Relaxed crystal structures

SrRhAl4 (Pmma), relaxed in r2SCAN+rVV10:
{"group": "Pmma", "cell": {"a": 7.906, "b": 4.096, "c": 7.255}, "sites": [["Sr", "2e", 0.25, 0, 0.3931], ["Rh", "2e", 0.25, 0, 0.8224], ["Al", "2a", 0, 0, 0], ["Al", "2f", 0.25, 0.5, 0.0504], ["Al", "4j", 0.0672, 0.5, 0.7207]]}

Ti3AlC2 (P63/mmc), relaxed in r2SCAN+rVV10:
{"group": "P6_3/mmc", "cell": {"a": 3.064, "c": 18.594}, "sites": [["Ti", "2a", 0, 0, 0], ["Ti", "4f", "1/3", "2/3", 0.1273], ["Al", "2b", 0, 0, 0.25], ["C", "4f", "1/3", "2/3", 0.5694]]}

Ti2AlGe3 (Amm2), relaxed in r2SCAN+rVV10:
{"group": "Amm2", "cell": {"a": 3.665, "b": 3.667, "c": 14.014}, "sites": [["Ti", "2a", 0, 0, 0], ["Ti", "2b", 0.5, 0, 0.1978], ["Al", "2a", 0, 0, 0.3481], ["Ge", "2a", 0, 0, 0.6657], ["Ge", "2b", 0.5, 0, 0.5328], ["Ge", "2b", 0.5, 0, 0.8503]]}

Sc2RuAl3 (P63/mmc), relaxed in r2SCAN+rVV10:
{"group": "P6_3/mmc", "cell": {"a": 5.269, "c": 8.516}, "sites": [["Sc", "4f", "1/3", "2/3", 0.0548], ["Ru", "2a", 0, 0, 0], ["Al", "6h", 0.8352, 0.6704, 0.25]]}

Hf3AlC2 (P63/mmc), relaxed in r2SCAN+rVV10:
{"group": "P6_3/mmc", "cell": {"a": 3.274, "c": 19.572}, "sites": [["Hf", "2a", 0, 0, 0], ["Hf", "4f", "1/3", "2/3", 0.1308], ["Al", "2b", 0, 0, 0.25], ["C", "4f", "1/3", "2/3", 0.5706]]}

Ti2AlSi3 (Amm2), relaxed in r2SCAN+rVV10:
{"group": "Amm2", "cell": {"a": 3.59, "b": 3.603, "c": 13.408}, "sites": [["Ti", "2a", 0, 0, 0], ["Ti", "2b", 0.5, 0, 0.1934], ["Al", "2a", 0, 0, 0.3457], ["Si", "2a", 0, 0, 0.659], ["Si", "2b", 0.5, 0, 0.5358], ["Si", "2b", 0.5, 0, 0.849]]}

Th4AlGe (I422), relaxed in r2SCAN+rVV10:
{"group": "I422", "cell": {"a": 7.503, "c": 5.908}, "sites": [["Th", "8j", 0.1597, 0.6597, 0.25], ["Al", "2a", 0, 0, 0], ["Ge", "2b", 0, 0, 0.5]]}

Hf4AlSi (I422), relaxed in r2SCAN+rVV10:
{"group": "I422", "cell": {"a": 6.651, "c": 5.205}, "sites": [["Hf", "8j", 0.154, 0.654, 0.25], ["Al", "2a", 0, 0, 0], ["Si", "2b", 0, 0, 0.5]]}

Ti3NbAl2 (P-3m1), relaxed in r2SCAN+rVV10:
{"group": "P-3m1", "cell": {"a": 4.57, "c": 5.459}, "sites": [["Ti", "1a", 0, 0, 0], ["Ti", "2d", "1/3", "2/3", 0.2722], ["Nb", "1b", 0, 0, 0.5], ["Al", "2d", "1/3", "2/3", 0.7668]]}

Nd2RuAl3 (P63/mmc), relaxed in r2SCAN+rVV10:
{"group": "P6_3/mmc", "cell": {"a": 5.622, "c": 8.859}, "sites": [["Nd", "4f", "1/3", "2/3", 0.0514], ["Ru", "2a", 0, 0, 0], ["Al", "6h", 0.8413, 0.6826, 0.25]]}

Ho2FeAl3 (R-3m), relaxed in r2SCAN+rVV10:
{"group": "R-3m", "cell": {"a": 5.487, "c": 12.997}, "sites": [["Ho", "6c", 0, 0, 0.3743], ["Fe", "3a", 0, 0, 0], ["Al", "9d", 0.5, 0, 0.5]]}
